Relaxed point defects in LiGe2N3 (Imm2)

Each is one defect in a periodic cell, named by the atoms that it adds and removes. Nearby atoms may have rearranged, and its site needn't be the most stable one. Unless it was free, the lattice is the bulk crystal's, which may come from another functional.

One interstitial Ge atom (Ge25Li12N36, charge +3, atomic moments summing to 0.8 μB), loosely relaxed in r2SCAN:
73
Lattice="4.6271 -4.7284 -6.7686 4.6271 -4.7284 6.7686 -3.0848 -9.4568 0" pbc="T T T"
N 1.551 -12.443 -5.594
N 4.65 -6.389 -5.585
Ge 3.044 -12.651 -4.499
Ge 0.008 -12.607 -4.505
Li 4.563 -10.75 -4.461
Li 2.941 -9.285 -4.508
Ge 3.1 -6.193 -4.504
N 3.128 -14.154 -3.529
N 3.126 -4.675 -3.544
N 6.207 -7.694 -3.386
N 0.021 -11.119 -3.34
N 3.124 -11.127 -3.32
N 3.117 -7.688 -3.338
Li 4.666 -14.166 -2.285
Li 1.572 -14.144 -2.303
Ge 1.554 -10.924 -2.266
Ge 1.562 -7.888 -2.283
Li 1.568 -4.673 -2.336
Ge 4.624 -7.892 -2.248
Ge 4.607 -10.995 -2.096
N -1.524 -9.413 -1.292
N 1.579 -9.4 -1.298
N 4.665 -9.406 -1.273
N 7.706 -9.443 -1.301
N 4.662 -15.874 -1.083
N 1.596 -12.421 -1.11
N 1.593 -6.388 -1.11
N 4.68 -6.407 -1.097
N 1.558 -2.966 -1.102
N 4.654 -12.49 -1.03
Ge 0.048 -12.508 -0.102
Li 0.024 -9.395 -0.059
Ge 0.049 -6.262 -0.095
Ge 3.138 -6.281 -0.057
Ge 3.129 -15.704 0.008
Ge 6.2 -15.694 0.001
Ge 3.101 -12.64 0.029
Ge 6.202 -12.623 0.035
Li 3.102 -9.427 -0.031
Li 6.202 -9.418 -0.017
Ge 0.038 -3.086 -0.015
N 3.168 -4.646 0.85
N 3.102 -14.177 0.959
N 6.222 -14.169 0.956
N 0.168 -4.681 1.001
N 0.032 -11.133 1.169
N 3.11 -11.146 1.172
N 6.201 -11.136 1.182
N 3.106 -7.681 1.184
N 6.192 -7.716 1.177
N 0.013 -7.639 1.216
Li 1.643 -14.167 2.227
Li 4.649 -14.155 2.198
Ge -1.513 -10.889 2.211
Ge 1.585 -7.994 2.239
Ge 1.822 -4.602 2.179
Ge 1.582 -10.997 2.254
Ge 4.652 -10.952 2.251
Ge 4.663 -7.895 2.26
N 1.563 -9.477 3.222
N 4.643 -9.423 3.208
N 1.574 -12.469 3.43
N 4.656 -12.436 3.421
N 4.635 -6.404 3.424
N 1.509 -6.514 3.485
Ge 3.101 -15.653 4.487
Ge 0.075 -12.628 4.548
Ge 3.126 -12.623 4.5
Li 3.113 -9.429 4.453
Ge 3.128 -6.253 4.536
N 3.121 -11.116 5.679
N 3.118 -7.742 5.708
Li 1.549 -14.137 6.713

N in place of one Li atom (Ge24Li11N37, charge +2), loosely relaxed in r2SCAN:
72
Lattice="4.6271 -4.7284 -6.7686 4.6271 -4.7284 6.7686 -3.0848 -9.4568 0" pbc="T T T"
N 1.555 -12.435 -5.545
N 4.617 -6.495 -5.485
Ge 3.073 -15.695 -4.489
Ge 3.075 -12.646 -4.473
Li 3.092 -9.446 -4.506
Ge 3.106 -3.224 -4.521
Ge 3.089 -6.265 -4.444
N 3.099 -14.178 -3.516
N 3.076 -4.717 -3.513
N -0.001 -11.167 -3.323
N 3.09 -11.156 -3.288
N 3.078 -7.756 -3.267
N 6.199 -7.744 -3.29
Li 1.545 -14.177 -2.279
Li 4.643 -14.136 -2.288
Li 1.529 -4.76 -2.279
Ge 1.549 -1.745 -2.313
Ge 1.542 -10.998 -2.221
Ge 4.628 -10.996 -2.217
Ge 1.533 -7.918 -2.203
Ge 4.637 -7.913 -2.213
N 1.435 -9.463 -1.262
N 4.741 -9.457 -1.27
N 1.54 -12.477 -1.055
N 4.639 -12.473 -1.051
N 4.635 -6.427 -1.057
N 4.646 -15.849 -1.025
N 1.533 -6.431 -1.05
N 1.539 -3.041 -1.021
Li 3.089 -9.456 -0.066
Ge 3.075 -15.703 0.032
Ge 3.086 -12.656 0.013
Li -0.052 -9.454 0.025
Li 6.218 -9.485 0.027
Ge 0.01 -6.242 0.044
Ge 3.086 -6.248 0.011
Ge 3.101 -3.201 0.04
Ge 6.172 -15.69 0.088
Ge 6.152 -12.647 0.058
Ge -0.003 -3.179 0.08
N 3.089 -14.177 0.988
N 6.173 -14.159 1.029
N 0.001 -4.726 1.007
N 3.09 -4.731 0.991
N -0.022 -11.15 1.176
N 3.099 -11.158 1.166
N 6.185 -11.166 1.22
N 6.194 -7.762 1.161
N -0.019 -7.74 1.192
N 3.078 -7.75 1.157
Li 1.546 -14.184 2.213
Li 4.615 -14.18 2.244
Ge 1.544 -10.92 2.193
Ge 4.629 -7.984 2.193
Ge 1.538 -7.918 2.233
Li 1.552 -4.711 2.236
Ge 4.628 -10.993 2.26
N 4.619 -9.466 3.222
N 1.552 -9.432 3.212
N 1.545 -12.4 3.39
N 4.631 -6.508 3.4
N 1.545 -6.428 3.441
N 4.608 -12.478 3.472
Ge 3.051 -12.454 4.469
Ge 0.039 -12.449 4.473
Li 3.081 -9.446 4.482
Ge 3.084 -6.464 4.452
N 2.746 -14.156 5.365
N 3.431 -4.698 5.364
N 3.075 -11.124 5.742
N 3.08 -7.759 5.75
N 4.629 -5.182 5.661

N in place of one Li atom (Ge24Li11N37, charge -2), loosely relaxed in r2SCAN:
72
Lattice="4.6271 -4.7284 -6.7686 4.6271 -4.7284 6.7686 -3.0848 -9.4568 0" pbc="T T T"
N 1.657 -12.27 -5.508
N 4.741 -6.674 -5.489
Ge 3.129 -6.183 -4.697
Li 3.118 -9.447 -4.6
Ge 3.13 -12.648 -4.514
N 3.12 -14.193 -3.562
N 3.116 -4.731 -3.6
N 0.015 -11.212 -3.397
N 3.097 -7.714 -3.397
N 3.128 -11.166 -3.328
N 6.222 -7.759 -3.284
Li 1.541 -14.177 -2.352
Li 1.604 -4.739 -2.355
Li 4.652 -14.209 -2.304
Ge -1.5 -11.011 -2.288
Ge 1.535 -11.002 -2.319
Ge 4.645 -10.963 -2.257
Ge 1.586 -7.935 -2.307
Ge 4.624 -7.888 -2.305
N -1.599 -9.492 -1.318
N 1.514 -9.47 -1.341
N 4.577 -9.417 -1.32
N 4.675 -15.922 -1.084
N 1.568 -12.466 -1.104
N 4.645 -12.455 -1.105
N 1.581 -6.465 -1.104
N 4.641 -6.415 -1.104
N 1.594 -3.049 -1.106
N 7.349 -9.452 -0.672
Li -0.055 -9.479 -0.065
Li 3.014 -9.439 -0.076
Ge 3.112 -15.699 -0.029
Ge 6.224 -15.696 -0.023
Ge 3.106 -12.628 -0.021
Ge 6.196 -12.631 -0.032
Ge 0.035 -6.305 -0.028
Ge 3.109 -6.256 -0.012
Ge 0.049 -3.235 -0.018
Ge 3.119 -3.195 -0.011
Li 5.71 -9.436 0.229
N 7.828 -9.473 0.444
N 3.111 -14.158 0.93
N 6.208 -14.154 0.914
N 0.044 -4.788 0.925
N 3.119 -4.727 0.955
N 3.097 -11.134 1.149
N 0.041 -11.174 1.177
N 6.091 -11.243 1.207
N 0.043 -7.771 1.167
N 3.092 -7.735 1.178
N 6.101 -7.648 1.195
Ge 7.757 -8.003 2.074
Li 1.572 -14.181 2.225
Li 4.663 -14.207 2.175
Li 1.572 -4.715 2.214
Ge -1.494 -11.025 2.281
Ge 1.573 -10.966 2.26
Ge 4.609 -11.03 2.289
Ge 1.563 -7.894 2.278
Ge 4.621 -7.898 2.29
N 4.644 -9.467 3.203
N 1.575 -9.433 3.225
N 4.634 -12.502 3.442
N 1.601 -12.434 3.407
N 4.661 -6.458 3.443
N 1.562 -6.411 3.45
Ge 3.09 -12.692 4.515
Li 3.119 -9.428 4.472
Ge 3.135 -6.094 4.547
Ge 3.148 -3.349 4.546
N 3.134 -11.179 5.653
N 3.132 -7.699 5.685

N in place of one Li atom (Ge24Li11N37, charge -4), loosely relaxed in r2SCAN:
72
Lattice="4.6271 -4.7284 -6.7686 4.6271 -4.7284 6.7686 -3.0848 -9.4568 0" pbc="T T T"
N 1.655 -12.139 -5.452
N 4.746 -6.793 -5.437
Ge 3.138 -6.099 -4.73
Li 3.09 -9.44 -4.628
Ge 3.115 -12.63 -4.531
N 3.095 -14.179 -3.588
N 3.091 -4.732 -3.486
N 0.002 -11.228 -3.406
N 3.078 -7.71 -3.411
N 3.117 -11.157 -3.325
N 6.202 -7.717 -3.262
Li 1.539 -14.177 -2.333
Li 4.622 -14.227 -2.316
Ge -1.504 -11.024 -2.294
Ge 1.518 -11.006 -2.336
Ge 4.641 -10.951 -2.269
Ge 1.583 -7.938 -2.324
Ge 4.608 -7.877 -2.321
Li 1.561 -4.747 -2.332
N -1.479 -9.5 -1.335
N 1.552 -9.475 -1.349
N 4.615 -9.405 -1.317
N 4.636 -15.944 -1.093
N 1.55 -12.46 -1.098
N 4.619 -12.453 -1.122
N 1.558 -6.482 -1.104
N 4.61 -6.408 -1.101
N 1.574 -3.056 -1.1
N 7.856 -9.453 -0.623
Ge 6.183 -12.595 -0.06
Li -0.006 -9.497 -0.072
Li 3.069 -9.436 -0.074
Ge 3.088 -15.702 -0.031
Ge 6.188 -15.687 -0.047
Ge 3.094 -12.611 -0.026
Ge 0.004 -6.344 -0.043
Ge 3.084 -6.268 -0.01
Ge 0.013 -3.245 -0.034
Ge 3.096 -3.197 -0.012
Li 6.05 -9.417 0.092
N 7.951 -9.45 0.725
N 3.082 -14.145 0.919
N 6.182 -14.126 0.866
N 0.017 -4.821 0.891
N 3.091 -4.732 0.949
N 3.079 -11.128 1.149
N 0.025 -7.813 1.139
N 0.04 -11.181 1.179
N 6.074 -11.233 1.184
N 3.065 -7.74 1.185
N 6.064 -7.626 1.193
Ge 7.75 -8.081 2.043
Li 4.654 -14.219 2.154
Li 1.544 -4.708 2.23
Li 4.622 -4.736 2.241
Ge -1.505 -11.034 2.28
Ge 1.562 -11.008 2.282
Ge 4.613 -11.013 2.262
Ge 1.531 -7.907 2.284
Ge 4.605 -7.88 2.295
N 1.548 -9.459 3.218
N 4.615 -9.461 3.199
N 1.59 -12.47 3.424
N 4.63 -12.492 3.422
N 1.507 -6.44 3.416
N 4.65 -6.447 3.466
Ge 3.085 -12.702 4.505
Li 3.093 -9.407 4.46
Ge 3.119 -5.931 4.595
Ge 3.107 -3.496 4.61
N 3.108 -11.18 5.632
N 3.106 -7.668 5.655

N in place of one Li atom (Ge24Li11N37, charge +1, atomic moments summing to 0.7 μB), loosely relaxed in r2SCAN:
72
Lattice="4.6271 -4.7284 -6.7686 4.6271 -4.7284 6.7686 -3.0848 -9.4568 0" pbc="T T T"
N 1.554 -12.425 -5.536
N 4.62 -6.559 -5.423
Ge 3.076 -15.708 -4.472
Ge 3.075 -12.646 -4.479
Li 3.096 -9.445 -4.524
Ge 3.107 -3.221 -4.51
Ge 3.088 -6.28 -4.437
N 3.098 -14.176 -3.514
N 3.078 -4.725 -3.511
N 0.005 -11.172 -3.324
N 3.09 -11.156 -3.289
N 3.072 -7.769 -3.255
N 6.199 -7.752 -3.278
Li 1.545 -14.179 -2.277
Li 4.646 -14.153 -2.286
Li 1.529 -4.738 -2.278
Ge 1.539 -10.999 -2.225
Ge 4.631 -10.997 -2.222
Ge 1.528 -7.926 -2.199
Ge 4.637 -7.921 -2.21
N 1.432 -9.47 -1.254
N 4.733 -9.464 -1.26
N 1.541 -12.476 -1.055
N 4.638 -12.474 -1.053
N 1.534 -6.434 -1.054
N 4.635 -6.433 -1.054
N 4.646 -15.867 -1.036
N 1.539 -3.012 -1.043
Li 3.089 -9.46 -0.056
Ge 3.084 -15.713 0.029
Ge 3.087 -12.658 0.014
Ge 6.168 -12.643 0.038
Li 6.284 -9.479 -0.004
Li -0.125 -9.449 -0.012
Ge 0.001 -6.243 0.027
Ge 3.084 -6.245 0.012
Ge 3.087 -3.19 0.027
Ge 6.175 -15.701 0.068
Ge -0.004 -3.158 0.054
N 3.091 -14.183 0.984
N 6.178 -14.162 1.003
N -0.003 -4.719 0.973
N 3.085 -4.721 0.981
N 3.096 -11.162 1.17
N 6.189 -11.17 1.217
N -0.027 -11.147 1.178
N 6.194 -7.764 1.168
N -0.02 -7.735 1.189
N 3.08 -7.745 1.162
Li 1.542 -14.18 2.214
Li 4.629 -14.186 2.233
Ge 1.538 -10.925 2.205
Ge 4.631 -7.97 2.21
Ge 1.534 -7.907 2.238
Li 1.536 -4.706 2.222
Ge 4.63 -10.996 2.26
N 4.621 -9.468 3.219
N 1.551 -9.426 3.208
N 1.54 -12.4 3.388
N 4.632 -6.493 3.395
N 1.539 -6.425 3.438
N 4.614 -12.48 3.466
Ge 0.042 -12.515 4.489
Ge 3.049 -12.511 4.468
Li 3.082 -9.44 4.48
Ge 3.094 -6.376 4.457
Ge 6.167 -6.383 4.461
N 2.804 -14.171 5.347
N 3.382 -4.718 5.362
N 3.074 -11.141 5.721
N 3.082 -7.733 5.725
N 4.638 -5.149 5.848

N in place of one Li atom (Ge24Li11N37, charge -1, atomic moments summing to 0.7 μB), loosely relaxed in r2SCAN:
72
Lattice="4.6271 -4.7284 -6.7686 4.6271 -4.7284 6.7686 -3.0848 -9.4568 0" pbc="T T T"
N 1.585 -12.259 -5.483
N 4.686 -6.67 -5.446
Li 3.104 -9.449 -4.592
Ge 3.097 -12.651 -4.52
Ge 3.122 -6.245 -4.55
Ge 3.114 -3.199 -4.548
N 3.105 -14.19 -3.561
N 3.116 -4.723 -3.569
N 0.006 -11.18 -3.334
N 3.106 -11.17 -3.325
N 6.206 -7.77 -3.295
N 3.087 -7.738 -3.333
Li 1.558 -14.186 -2.318
Li 4.649 -14.196 -2.313
Ge -1.53 -10.994 -2.256
Ge 1.546 -10.997 -2.27
Ge 4.639 -10.986 -2.272
Ge 1.565 -7.943 -2.255
Ge 4.633 -7.919 -2.268
Li 1.579 -4.732 -2.32
N -1.632 -9.472 -1.307
N 1.511 -9.474 -1.29
N 4.6 -9.455 -1.312
N 4.672 -15.923 -1.107
N 1.566 -12.477 -1.084
N 4.65 -12.456 -1.098
N 1.57 -6.458 -1.088
N 4.646 -6.442 -1.086
N 1.571 -3.028 -1.085
N 7.4 -9.327 -0.771
Li -0.081 -9.481 -0.051
Li 3.043 -9.466 -0.058
Ge 3.122 -15.728 -0.025
Ge 6.203 -15.685 -0.02
Ge 3.115 -12.656 -0.014
Ge 6.213 -12.602 -0.043
Ge 0.016 -6.287 -0.023
Ge 3.105 -6.264 -0.001
Ge 0.016 -3.204 -0.016
Ge 3.106 -3.201 -0.003
Li 5.795 -9.456 0.194
N 8.111 -9.446 0.175
N 3.125 -14.191 0.933
N 6.209 -14.129 0.9
N 0.014 -4.762 0.914
N 3.112 -4.733 0.96
N 0.025 -11.183 1.181
N 3.112 -11.17 1.164
N 6.159 -11.187 1.201
N 0.006 -7.768 1.152
N 3.096 -7.753 1.17
N 6.161 -7.709 1.19
Li 1.586 -14.194 2.201
Li 4.674 -14.198 2.183
Ge 1.57 -10.978 2.246
Ge 1.54 -7.929 2.24
Li 1.541 -4.719 2.189
Ge -1.513 -11.014 2.274
Ge 4.635 -11.027 2.284
Ge 4.637 -7.931 2.263
N 1.567 -9.451 3.211
N 4.646 -9.474 3.21
N 1.598 -12.457 3.4
N 4.645 -12.5 3.445
N 4.681 -6.469 3.398
N 1.528 -6.441 3.392
Ge 3.117 -6.109 4.412
Ge 3.094 -12.681 4.518
Li 3.108 -9.423 4.463
Ge 3.144 -3.287 4.482
N 3.125 -7.636 5.647
N 3.112 -11.176 5.66

N in place of one Li atom (Ge24Li11N37, charge -3, atomic moments summing to 0.7 μB), loosely relaxed in r2SCAN:
72
Lattice="4.6271 -4.7284 -6.7686 4.6271 -4.7284 6.7686 -3.0848 -9.4568 0" pbc="T T T"
N 1.65 -12.213 -5.484
N 4.732 -6.708 -5.469
Ge 3.122 -6.143 -4.677
Li 3.092 -9.438 -4.618
Ge 3.121 -12.627 -4.526
N 3.103 -14.173 -3.581
N 3.097 -4.729 -3.502
N 0.011 -11.216 -3.394
N 3.08 -7.712 -3.397
N 3.116 -11.151 -3.328
N 6.191 -7.716 -3.289
Li 1.547 -14.178 -2.328
Li 4.631 -14.224 -2.315
Ge -1.506 -11.019 -2.288
Ge 1.529 -11.004 -2.317
Ge 4.643 -10.969 -2.274
Ge 1.579 -7.933 -2.306
Ge 4.616 -7.877 -2.317
Li 1.566 -4.74 -2.325
N -1.546 -9.492 -1.329
N 1.549 -9.471 -1.336
N 4.65 -9.416 -1.333
N 4.645 -15.944 -1.103
N 1.554 -12.463 -1.095
N 4.625 -12.455 -1.112
N 1.56 -6.471 -1.099
N 4.621 -6.419 -1.096
N 1.573 -3.046 -1.097
N 7.813 -9.454 -0.616
Ge 6.189 -12.61 -0.052
Li -0.028 -9.485 -0.071
Li 3.079 -9.446 -0.076
Ge 3.102 -15.714 -0.034
Ge 6.188 -15.697 -0.041
Ge 3.097 -12.627 -0.022
Ge 0.009 -6.315 -0.034
Ge 3.091 -6.266 -0.009
Ge 0.011 -3.221 -0.032
Ge 3.098 -3.196 -0.01
Li 5.956 -9.427 0.106
N 7.894 -9.454 0.676
N 3.091 -14.163 0.922
N 6.183 -14.141 0.883
N 0.018 -4.789 0.902
N 3.098 -4.732 0.95
N 0.028 -7.788 1.146
N 0.036 -11.177 1.175
N 6.084 -11.229 1.194
N 3.084 -11.143 1.154
N 3.077 -7.744 1.179
N 6.085 -7.652 1.196
Ge 7.751 -8.036 2.093
Li 4.653 -14.215 2.164
Li 1.548 -4.708 2.22
Li 4.637 -4.738 2.228
Ge -1.505 -11.016 2.273
Ge 1.56 -11.001 2.272
Ge 4.609 -11.021 2.273
Ge 1.542 -7.912 2.272
Ge 4.61 -7.896 2.291
N 1.555 -9.457 3.212
N 4.623 -9.468 3.204
N 1.592 -12.464 3.42
N 4.634 -12.5 3.43
N 1.519 -6.445 3.417
N 4.661 -6.455 3.451
Ge 3.088 -12.69 4.511
Li 3.095 -9.413 4.462
Ge 3.119 -5.975 4.53
Ge 3.115 -3.459 4.544
N 3.111 -11.175 5.643
N 3.104 -7.673 5.652

N in place of one Ge atom (Ge23Li12N37, charge +1), loosely relaxed in r2SCAN:
72
Lattice="4.6271 -4.7284 -6.7686 4.6271 -4.7284 6.7686 -3.0848 -9.4568 0" pbc="T T T"
N 1.428 -12.21 -5.747
N 4.653 -6.467 -5.595
Ge 3.064 -12.515 -4.601
Ge 3.102 -15.673 -4.514
Li 3.056 -9.481 -4.54
Ge 3.102 -6.33 -4.544
N 3.002 -14.068 -3.675
N 3.086 -4.744 -3.664
N -0.022 -11.19 -3.317
N 3.049 -11.126 -3.335
N 3.143 -7.752 -3.307
N 6.268 -7.599 -3.195
Li 4.577 -14.148 -2.357
Li 1.515 -14.155 -2.348
Ge 4.603 -10.975 -2.26
Li 1.558 -4.745 -2.326
Ge 1.518 -10.985 -2.23
Ge 1.583 -7.919 -2.228
Ge 4.679 -7.898 -2.204
N -1.543 -9.469 -1.284
N 1.552 -9.457 -1.275
N 4.641 -9.457 -1.28
N 7.711 -9.477 -1.254
N 1.52 -12.482 -1.073
N 4.576 -12.501 -1.108
N 1.59 -6.42 -1.081
N 1.533 -3.042 -1.077
N 4.663 -6.396 -1.048
N 4.837 -15.882 -0.79
Ge 6.122 -12.797 -0.105
Ge -0.033 -6.244 -0.069
Ge 3.051 -12.629 0.009
Li 3.086 -9.453 -0.026
Li 6.159 -9.514 -0.021
Li 0.002 -9.447 -0.038
Ge 3.084 -6.246 0.029
Ge -0.01 -3.214 -0.005
Ge 3.066 -3.187 0.022
Ge 3.059 -15.686 0.092
N 5.816 -15.751 0.227
N 6.054 -14.578 0.781
N 3.136 -14.143 1.006
N -0.071 -4.733 0.962
N 3.087 -4.714 0.992
N -0.011 -7.703 1.142
N 6.176 -11.406 1.176
N 0.011 -11.162 1.191
N 3.085 -11.174 1.191
N 3.063 -7.74 1.187
N 6.112 -7.745 1.182
Ge 1.506 -7.908 2.247
Ge 7.64 -7.9 2.24
Li 1.525 -4.698 2.236
Li 1.532 -14.172 2.267
Li 4.581 -14.225 2.325
Ge 4.64 -11.075 2.26
Ge 1.548 -10.992 2.283
Ge 4.577 -7.958 2.28
N 4.656 -9.518 3.18
N 1.509 -9.441 3.207
N 4.686 -12.548 3.425
N 1.517 -6.431 3.441
N 1.582 -12.465 3.474
N 4.597 -6.473 3.459
Li 3.072 -9.512 4.443
Ge 3.055 -15.73 4.539
Ge 3.053 -6.273 4.528
Ge 0.117 -12.644 4.616
Ge 3.145 -12.629 4.564
N 3.159 -11.129 5.594
N 3.06 -7.799 5.677
Li 1.555 -14.163 6.723

N in place of one Ge atom (Ge23Li12N37, charge -1), loosely relaxed in r2SCAN:
72
Lattice="4.6271 -4.7284 -6.7686 4.6271 -4.7284 6.7686 -3.0848 -9.4568 0" pbc="T T T"
N 1.547 -12.141 -5.554
N 4.623 -6.421 -5.631
Ge 3.074 -15.715 -4.528
Ge 3.101 -12.565 -4.52
Ge 3.092 -6.278 -4.541
Li 3.181 -9.478 -4.429
N 3.043 -14.138 -3.639
N 3.105 -4.705 -3.641
N 6.131 -7.786 -3.41
N -0.018 -11.164 -3.271
N 3.117 -11.16 -3.262
N 3.091 -7.74 -3.336
Li 1.545 -14.186 -2.333
Li 4.615 -14.215 -2.335
Ge 1.537 -7.908 -2.254
Ge 4.64 -7.912 -2.255
Li 1.56 -4.738 -2.33
Ge -1.565 -10.975 -2.203
Ge 1.545 -10.98 -2.215
Ge 4.663 -11 -2.197
Ge 7.688 -7.88 -2.244
N 4.422 -15.831 -1.28
N 7.71 -9.453 -1.301
N -1.548 -9.438 -1.27
N 1.553 -9.439 -1.276
N 4.641 -9.448 -1.272
N 1.545 -12.484 -1.068
N 4.643 -12.53 -1.054
N 1.583 -6.429 -1.084
N 4.588 -6.436 -1.084
N 1.542 -3.033 -1.068
Li 6.16 -18.758 -0.06
Ge 3.112 -15.723 -0.077
Ge -0.023 -6.253 -0.07
Ge 6.183 -12.805 -0.013
Ge 3.083 -12.682 0.022
Li 6.189 -9.465 -0.038
Li -0.004 -9.429 -0.031
Li 3.092 -9.45 -0.028
Ge 3.087 -6.268 -0.001
Ge -0.001 -3.211 0.011
Ge 3.084 -3.207 0.02
N 6.164 -15.573 0.444
N 3.123 -14.214 0.965
N -0.042 -4.739 0.964
N 3.089 -4.739 0.974
N 6.19 -14.485 1.121
N 6.179 -11.318 1.167
N 0.005 -11.17 1.174
N 3.087 -11.185 1.172
N 0.008 -7.703 1.175
N 3.09 -7.739 1.189
N 6.175 -7.718 1.169
Ge 4.639 -7.937 2.247
Li 1.525 -4.746 2.2
Li 4.64 -4.741 2.226
Ge 4.616 -17.305 2.252
Li 4.546 -14.237 2.319
Ge 1.544 -11.01 2.276
Ge 4.635 -11.05 2.251
Ge 1.54 -7.922 2.25
N 1.543 -9.455 3.193
N 4.667 -9.49 3.163
N 1.545 -12.496 3.43
N 4.65 -12.546 3.388
N 1.546 -6.456 3.454
N 4.626 -6.476 3.461
Li 3.093 -9.502 4.441
Ge 3.082 -6.265 4.536
Ge 3.09 -12.601 4.556
N 3.266 -11.1 5.528
N 3.082 -7.798 5.69

N in place of one Ge atom (Ge23Li12N37, charge -3), loosely relaxed in r2SCAN:
72
Lattice="4.6271 -4.7284 -6.7686 4.6271 -4.7284 6.7686 -3.0848 -9.4568 0" pbc="T T T"
N 4.628 -6.445 -5.603
N 1.568 -12.769 -5.542
Ge 3.087 -15.728 -4.509
Ge 3.06 -12.718 -4.536
Ge 3.08 -6.256 -4.523
Ge 3.152 -3.278 -4.51
Li 3.258 -9.467 -4.449
N 3.169 -14.227 -3.516
N 3.055 -4.787 -3.472
N 3.09 -11.193 -3.352
N 3.097 -7.759 -3.354
N 6.153 -7.805 -3.416
N -0.016 -11.261 -3.265
Ge 4.633 -17.284 -2.25
Li 1.592 -14.22 -2.297
Li 4.707 -14.201 -2.28
Ge 1.551 -11.002 -2.267
Ge 4.637 -10.98 -2.282
Ge 1.545 -7.908 -2.274
Ge 4.654 -7.892 -2.271
Li 1.503 -4.753 -2.287
N 7.724 -9.414 -1.366
N 4.528 -15.805 -1.25
N 1.556 -9.456 -1.321
N -1.523 -9.442 -1.342
N 4.639 -9.439 -1.33
N 1.556 -12.471 -1.082
N 4.627 -12.43 -1.127
N 1.562 -6.454 -1.071
N 4.644 -6.447 -1.066
N 1.537 -3.022 -1.068
Li -0.008 -9.437 -0.071
Li 3.105 -9.446 -0.072
Li 6.213 -9.436 -0.094
Ge -0.082 -6.28 -0.06
Ge 3.212 -15.725 -0.047
Ge 6.227 -12.74 -0.045
Ge 3.123 -12.636 -0.028
Ge 3.104 -6.271 -0.03
Ge -0.026 -3.187 -0.017
Ge 3.093 -3.193 -0.009
N 3.084 -14.167 0.92
N -0.033 -4.735 0.921
N 3.083 -4.734 0.935
N 6.196 -11.104 1.131
N 5.471 -15.387 1.199
N 0.012 -11.165 1.158
N 3.107 -11.152 1.152
N 0.001 -7.745 1.164
N 3.107 -7.736 1.162
N 6.223 -7.746 1.171
N 6.208 -14.563 1.486
Li 1.547 -14.157 2.17
Ge 1.563 -10.986 2.249
Ge 4.668 -10.981 2.227
Ge 1.544 -7.908 2.22
Ge 4.674 -7.914 2.217
Li 1.528 -4.728 2.155
Li 4.352 -14.209 2.404
N 1.575 -9.436 3.168
N 4.628 -9.439 3.184
N 1.561 -12.473 3.397
N 4.657 -12.496 3.372
N 1.55 -6.419 3.387
N 4.665 -6.405 3.367
Ge 3.111 -6.204 4.449
Ge 3.075 -15.728 4.523
Li 3.072 -9.464 4.477
Ge 3.082 -12.559 4.556
N 3.173 -11.086 5.572
N 3.148 -7.666 5.593
Li 1.544 -14.146 6.66

N in place of one Ge atom (Ge23Li12N37, charge -5), loosely relaxed in r2SCAN:
72
Lattice="4.6271 -4.7284 -6.7686 4.6271 -4.7284 6.7686 -3.0848 -9.4568 0" pbc="T T T"
N 1.758 -12.896 -5.633
N 4.643 -6.477 -5.595
Ge 0.238 -12.515 -4.688
Li 2.98 -9.526 -4.592
Ge 3.089 -15.735 -4.49
Ge 3.134 -12.744 -4.549
Ge 3.097 -6.217 -4.52
N 3.114 -4.664 -3.604
N 3.227 -14.238 -3.495
N 6.138 -7.834 -3.422
N 3.095 -7.745 -3.352
N 3.114 -11.204 -3.347
N 0.002 -11.242 -3.211
Ge 4.612 -17.297 -2.25
Li 1.605 -14.194 -2.325
Li 4.749 -14.182 -2.299
Ge 1.558 -10.974 -2.27
Ge 4.658 -11.021 -2.255
Ge 1.545 -7.89 -2.274
Li 1.592 -4.71 -2.343
Ge -1.528 -11.019 -2.231
Ge 4.652 -7.888 -2.249
N 7.738 -9.435 -1.369
N 4.526 -15.786 -1.349
N -1.505 -9.458 -1.33
N 4.659 -9.463 -1.325
N 1.587 -9.431 -1.309
N 4.635 -12.484 -1.079
N 1.552 -12.433 -1.086
N 1.587 -6.432 -1.076
N 4.683 -6.429 -1.078
N 1.545 -3.037 -1.046
Li 6.233 -9.49 -0.079
Li 0.012 -9.443 -0.061
Li 3.133 -9.432 -0.065
Ge 3.099 -12.609 -0.008
Ge -0.052 -6.281 -0.042
Ge 3.158 -6.263 -0.047
Ge -0.027 -3.222 0
Ge 3.105 -3.201 -0.002
Ge 3.422 -15.62 0.071
Ge 6.195 -12.952 0.059
N 2.812 -14.085 0.923
N 3 -4.741 0.939
N -0.061 -4.757 0.961
N 6.263 -7.767 1.116
N 5.048 -15.398 1.167
N 6.201 -11.26 1.153
N 0.027 -11.175 1.18
N 3.115 -11.118 1.165
N 0.089 -7.757 1.167
N 3.167 -7.731 1.161
N 5.711 -14.301 1.395
Ge 4.681 -11.01 2.24
Ge 1.617 -7.908 2.221
Ge 4.759 -7.915 2.191
Li 1.476 -4.755 2.178
Li 4.513 -4.7 2.205
Ge 1.576 -10.991 2.272
Li 4.157 -14.131 2.422
N 1.626 -9.434 3.176
N 4.679 -9.444 3.163
N 1.563 -12.482 3.415
N 4.616 -12.458 3.446
N 1.578 -6.441 3.412
N 4.7 -6.413 3.357
Li 3.129 -9.457 4.476
Ge 3.148 -6.247 4.474
Ge 3.061 -12.554 4.613
N 3.183 -11.072 5.611
N 3.191 -7.705 5.589
Li 4.661 -4.797 6.651
